Relaxed surfaces of SnSi9 (Imm2)

Miller indices refer to the conventional cell with roughly a = 4.0 Å, b = 19.6 Å, c = 5.6 Å. A slab's termination, or an adsorbate's site, needn't be the most stable one. Unless it was free, the lattice is the bulk crystal's, which may come from another functional.

A (011) slab (54 Si and 6 Sn atoms), relaxed in r2SCAN with the first 26 atoms held:
60
Lattice="7.8411 0 0 1.9603 10.2003 0 0 0 29.4618" pbc="T T F"
Sn 1.96 10.197 11.408
Sn 5.881 10.197 11.408
Si 1.96 4.137 11.631
Si 5.881 4.137 11.631
Si 1.96 6.348 12.486
Si 5.881 6.348 12.486
Si 1.96 0.434 12.953
Si 5.881 0.434 12.953
Si 1.96 2.716 13.526
Si 5.881 2.716 13.526
Si 3.921 6.788 13.767
Si 7.841 6.788 13.767
Si 3.921 8.991 14.637
Si 7.841 8.991 14.637
Si 3.921 3.17 14.779
Si 7.841 3.17 14.779
Si 3.921 5.353 15.654
Si 7.841 5.353 15.654
Si 1.96 9.261 15.942
Si 5.881 9.261 15.942
Sn 3.921 1.51 16.754
Sn 7.841 1.51 16.754
Si 1.96 5.65 16.976
Si 5.881 5.65 16.976
Si 1.96 7.86 17.831
Si 5.881 7.86 17.831
Si 1.975 4.061 7.193
Si 5.87 4.003 7.772
Si 7.043 9.446 7.751
Si 4.782 9.544 7.962
Si 2.029 1.637 8.172
Si 5.832 1.539 8.267
Si 3.858 5.138 8.313
Si 7.905 5.108 8.328
Si 3.975 7.495 9.101
Si 7.785 7.493 9.099
Si 7.876 1.651 9.455
Si 3.904 1.774 9.589
Si 7.832 3.832 10.335
Si 3.926 3.951 10.373
Si 1.96 7.752 10.448
Si 5.882 7.726 10.543
Si 1.954 2.027 18.321
Si 5.876 2.014 18.33
Si 1.93 4.322 18.963
Si 5.896 4.293 18.996
Si 3.922 8.291 19.036
Si 7.849 8.312 19.051
Si 1.941 0.281 19.9
Si 5.883 0.3 19.929
Si 3.907 4.728 20.284
Si 7.848 4.654 20.368
Si 7.729 7.026 21.057
Si 3.984 7.056 21.081
Si 3.926 0.105 21.256
Si 7.842 0.285 21.264
Si 1.926 8.093 21.601
Sn 3.09 2.58 21.771
Si 5.863 8.018 22.274
Sn 8.095 2.818 22.502

A (010) slab (36 Si and 4 Sn atoms), relaxed in r2SCAN:
40
Lattice="6.7996 0 0 2.2785 6.4064 0 0 0 33.9097" pbc="T T F"
Sn 4.653 3.922 7.39
Si 6.32 1.984 8.245
Si 1.266 3.27 9.096
Si 5.629 6.234 9.054
Si 3.406 2.294 9.199
Si 7.941 5.79 9.178
Si 6.76 2.399 11.03
Si 4.493 3.13 11.139
Si 4.557 5.528 11.057
Si 2.327 6.399 11.114
Si 1.141 3.184 12.943
Si 3.363 2.331 13.042
Si 7.936 5.561 13.002
Si 5.687 6.354 12.963
Si 6.76 2.342 14.797
Si 4.516 5.536 14.828
Si 4.537 3.165 14.924
Si 2.298 6.378 14.896
Sn 1.143 3.164 16.938
Si 8.137 5.701 16.938
Si 3.598 2.498 16.972
Sn 5.682 6.367 16.972
Si 4.559 3.174 19.014
Si 2.277 6.368 18.986
Si 6.776 2.333 19.082
Si 4.499 5.545 19.113
Si 3.397 2.358 20.908
Si 1.148 3.15 20.947
Si 7.902 5.534 20.868
Si 5.68 6.387 20.967
Si 4.588 3.196 22.796
Si 9.032 6.333 22.771
Si 6.818 2.324 22.853
Si 4.5 5.602 22.879
Si 3.402 2.587 24.731
Si 7.945 5.498 24.711
Si 3.527 0.066 24.814
Si 1.09 3.03 24.855
Si 4.059 5.187 25.664
Sn 6.914 0.719 26.52

A (031) slab (27 Si and 3 Sn atoms), relaxed in r2SCAN with the first 12 atoms held:
30
Lattice="3.9205 0 0 1.9603 12.8753 0 0 0 27.2623" pbc="T T F"
Sn 3.921 7.184 11.375
Si 3.921 4.619 11.652
Si 1.96 10.537 12.172
Si 1.96 8.223 12.598
Si 1.96 0.944 13.013
Si 3.921 11.47 13.124
Si 3.921 4.129 13.953
Si 3.921 1.763 14.093
Si 1.96 7.427 14.813
Si 1.96 5.062 14.937
Sn 3.921 10.78 15.61
Si 3.921 8.215 15.887
Sn 3.908 2.516 7.367
Si 1.95 4.181 8.351
Si 1.947 6.519 8.466
Si 3.909 7.767 8.764
Si 3.913 10.13 8.898
Si 3.903 0.698 9.603
Si 1.952 11.111 9.794
Si 1.959 3.766 10.646
Si 1.942 1.418 10.739
Si 3.775 1.471 16.39
Si 2.042 12.046 16.835
Si 1.887 4.908 17.326
Si 1.799 2.245 17.515
Si 3.843 6.265 17.707
Si 3.771 8.452 18.522
Si 1.597 0.123 18.772
Si 5.526 11.729 19.14
Si 1.797 9.338 19.506

A (001) slab (72 Si and 8 Sn atoms), relaxed in r2SCAN with the first 30 atoms held:
80
Lattice="7.8411 0 0 0 19.6297 0 0 0 25.1273" pbc="T T F"
Si 1.96 2.04 11.09
Si 5.881 2.04 11.09
Si 1.96 5.817 11.078
Si 5.881 5.817 11.078
Sn 1.96 9.815 11.091
Sn 5.881 9.815 11.091
Si 1.96 13.812 11.078
Si 5.881 13.812 11.078
Si 1.96 17.59 11.09
Si 5.881 17.59 11.09
Si 0 2.135 12.42
Si 3.921 2.135 12.42
Si 0 5.892 12.432
Si 3.921 5.892 12.432
Si 0 13.738 12.432
Si 3.921 13.738 12.432
Si 0 17.495 12.42
Si 3.921 17.495 12.42
Si 0 9.815 12.695
Si 3.921 9.815 12.695
Sn 0 0 13.868
Sn 3.921 0 13.868
Si 0 3.998 13.856
Si 3.921 3.998 13.856
Si 0 7.775 13.868
Si 3.921 7.775 13.868
Si 0 11.855 13.868
Si 3.921 11.855 13.868
Si 0 15.632 13.856
Si 3.921 15.632 13.856
Si 6.948 8.48 7.501
Si 4.563 8.535 7.616
Sn 3.915 0.87 7.949
Si 3.806 6.494 8.299
Si 3.924 12.422 8.293
Si 7.837 12.417 8.296
Si 3.903 4.04 8.413
Si 0.019 4.169 8.428
Si 0.086 6.636 8.359
Sn 0.003 1.061 8.45
Si 7.84 14.629 8.929
Si 3.917 14.619 8.955
Si 1.974 7.514 9.52
Si 5.852 7.691 9.551
Si 1.961 12.004 9.58
Si 5.882 12.005 9.584
Si 1.957 15.705 9.627
Si 5.88 15.705 9.623
Si 5.878 3.939 9.707
Si 2.069 0.038 9.81
Si 5.764 0.04 9.803
Si 1.967 3.928 9.753
Si 1.958 3.894 15.129
Si 5.883 3.89 15.135
Si 1.96 15.809 15.132
Si 5.881 15.806 15.132
Si 1.957 7.639 15.245
Si 1.96 11.968 15.238
Si 5.863 7.768 15.278
Si 5.869 11.838 15.269
Si 1.957 19.618 15.57
Si 5.886 19.619 15.569
Sn 2.919 9.796 16.35
Si 5.888 13.865 16.543
Si 2.076 5.712 16.629
Si 5.783 5.759 16.576
Si 1.975 13.911 16.598
Si 1.866 2.093 16.682
Si 5.985 2.089 16.688
Si 1.958 17.54 16.736
Si 5.892 17.543 16.73
Sn 5.753 9.81 17.056
Si 7.833 4.909 17.34
Si 3.953 14.893 17.342
Si 7.83 14.881 17.343
Si 3.929 2.996 17.38
Si 3.95 5.224 18.015
Si 0 17.058 18.024
Si 3.929 17.068 18.008
Si 0.005 2.702 18.057

A (001) slab (72 Si and 8 Sn atoms), relaxed in r2SCAN with the first 30 atoms held:
80
Lattice="7.8411 0 0 0 19.6297 0 0 0 25.1273" pbc="T T F"
Si 1.96 2.04 11.09
Si 5.881 2.04 11.09
Si 1.96 5.817 11.078
Si 5.881 5.817 11.078
Sn 1.96 9.815 11.091
Sn 5.881 9.815 11.091
Si 1.96 13.812 11.078
Si 5.881 13.812 11.078
Si 1.96 17.59 11.09
Si 5.881 17.59 11.09
Si 0 2.135 12.42
Si 3.921 2.135 12.42
Si 0 5.892 12.432
Si 3.921 5.892 12.432
Si 0 13.738 12.432
Si 3.921 13.738 12.432
Si 0 17.495 12.42
Si 3.921 17.495 12.42
Si 0 9.815 12.695
Si 3.921 9.815 12.695
Sn 0 0 13.868
Sn 3.921 0 13.868
Si 0 3.998 13.856
Si 3.921 3.998 13.856
Si 0 7.775 13.868
Si 3.921 7.775 13.868
Si 0 11.855 13.868
Si 3.921 11.855 13.868
Si 0 15.632 13.856
Si 3.921 15.632 13.856
Si 7.021 8.61 7.537
Si 4.637 8.532 7.562
Sn 3.916 0.843 8.005
Si 3.825 6.547 8.33
Si 3.924 12.422 8.318
Si 7.836 12.415 8.299
Si 3.898 4.082 8.372
Si 0.091 6.693 8.35
Sn 0.001 1.063 8.49
Si 0.004 4.237 8.529
Si 3.917 14.633 8.94
Si 7.839 14.635 8.922
Si 1.985 7.524 9.533
Si 5.869 7.697 9.534
Si 1.954 11.999 9.587
Si 5.887 12 9.59
Si 1.956 15.706 9.63
Si 5.881 15.705 9.627
Si 5.836 3.94 9.715
Si 2.059 0.032 9.802
Si 5.778 0.033 9.796
Si 1.991 3.931 9.752
Si 1.957 3.895 15.132
Si 5.883 3.889 15.137
Si 1.96 15.806 15.135
Si 5.882 15.803 15.134
Si 1.957 7.639 15.246
Si 1.96 11.96 15.241
Si 5.865 7.765 15.278
Si 5.869 11.837 15.27
Si 1.958 19.624 15.57
Si 5.885 19.625 15.569
Sn 2.913 9.793 16.366
Si 5.888 13.862 16.545
Si 2.075 5.714 16.632
Si 5.785 5.758 16.579
Si 1.975 13.906 16.599
Si 1.868 2.096 16.687
Si 5.987 2.091 16.694
Si 1.957 17.545 16.732
Si 5.891 17.548 16.726
Sn 5.756 9.807 17.055
Si 3.953 14.886 17.349
Si 3.931 2.994 17.39
Si 7.834 4.913 17.351
Si 7.831 14.874 17.351
Si 3.951 5.227 18.022
Si 0 17.055 18.014
Si 3.928 17.066 17.998
Si 0.008 2.702 18.068

A (101) slab (36 Si and 4 Sn atoms), relaxed in r2SCAN with the first 20 atoms held:
40
Lattice="6.7996 0 0 -3.3998 9.8148 0 0 0 24.725" pbc="T T F"
Si 1.086 2.135 10.343
Si -2.314 7.68 10.343
Si 4.496 3.923 10.35
Si 1.096 5.892 10.35
Si 4.711 0 10.502
Sn 2.269 0 11.179
Si 5.669 2.04 11.178
Si 2.26 3.998 11.172
Si -1.14 5.817 11.172
Si 2.269 7.775 11.178
Si 5.625 2.135 13.546
Si 2.225 7.68 13.546
Si 2.235 3.923 13.553
Si -1.165 5.892 13.553
Si 2.45 0 13.706
Sn 0.009 0 14.382
Si 3.409 2.04 14.382
Si -0.001 3.998 14.375
Si 3.399 5.817 14.375
Si 0.009 7.775 14.382
Si 2.132 2.172 6.688
Si -1.268 7.643 6.688
Sn 3.343 0 7.312
Si 3.319 3.867 7.694
Si -0.081 5.948 7.694
Si 0.255 2.021 8.148
Si -1.205 3.929 8.09
Si 2.194 5.885 8.09
Si 3.655 7.794 8.148
Si 5.742 0 8.265
Si 3.356 1.988 16.746
Si -0.139 3.933 16.749
Si 3.261 5.882 16.749
Si -0.043 7.827 16.746
Si 1.052 1.954 17.002
Si -2.348 7.861 17.002
Si 6.656 0 17.097
Si 4.419 3.953 17.396
Si 1.019 5.862 17.396
Sn 4.28 0 18.266

A (051) slab (36 Si and 4 Sn atoms), relaxed in r2SCAN with the first 20 atoms held:
40
Lattice="3.9205 0 0 1.9603 17.0067 0 0 0 24.8901" pbc="T T F"
Si 1.96 3.437 10.349
Si 3.921 6.825 10.346
Sn 1.96 16.998 10.412
Si 1.96 10.144 10.463
Si 3.921 13.552 10.474
Si 3.921 4.577 11.038
Si 1.96 7.888 11.188
Si 3.921 11.292 11.183
Si 1.96 1.302 11.338
Si 1.96 14.582 11.319
Sn 3.921 4.528 13.618
Si 1.96 7.974 13.555
Si 3.921 11.362 13.552
Si 1.96 1.082 13.681
Si 1.96 14.681 13.669
Si 3.921 9.114 14.244
Si 1.96 12.424 14.394
Si 3.921 15.829 14.39
Si 3.921 2.113 14.525
Si 1.96 5.839 14.544
Sn 1.96 11.8 6.766
Si 1.96 4.849 6.912
Si 3.921 15.165 6.978
Si 1.96 16.28 7.457
Si 3.921 5.905 7.582
Si 3.921 1.482 8.012
Si 1.96 2.797 8.101
Si 3.921 13.142 8.13
Si 3.921 8.122 8.186
Si 1.96 9.484 8.194
Si 1.96 12.483 16.793
Si 3.92 16.012 16.763
Si 3.92 2.515 16.927
Si 1.96 5.589 16.924
Sn 3.92 9.373 16.881
Si 3.92 0.225 17.062
Si 3.92 13.714 17.096
Si 3.92 6.828 17.191
Si 1.96 3.442 17.869
Si 1.96 10.552 18.178
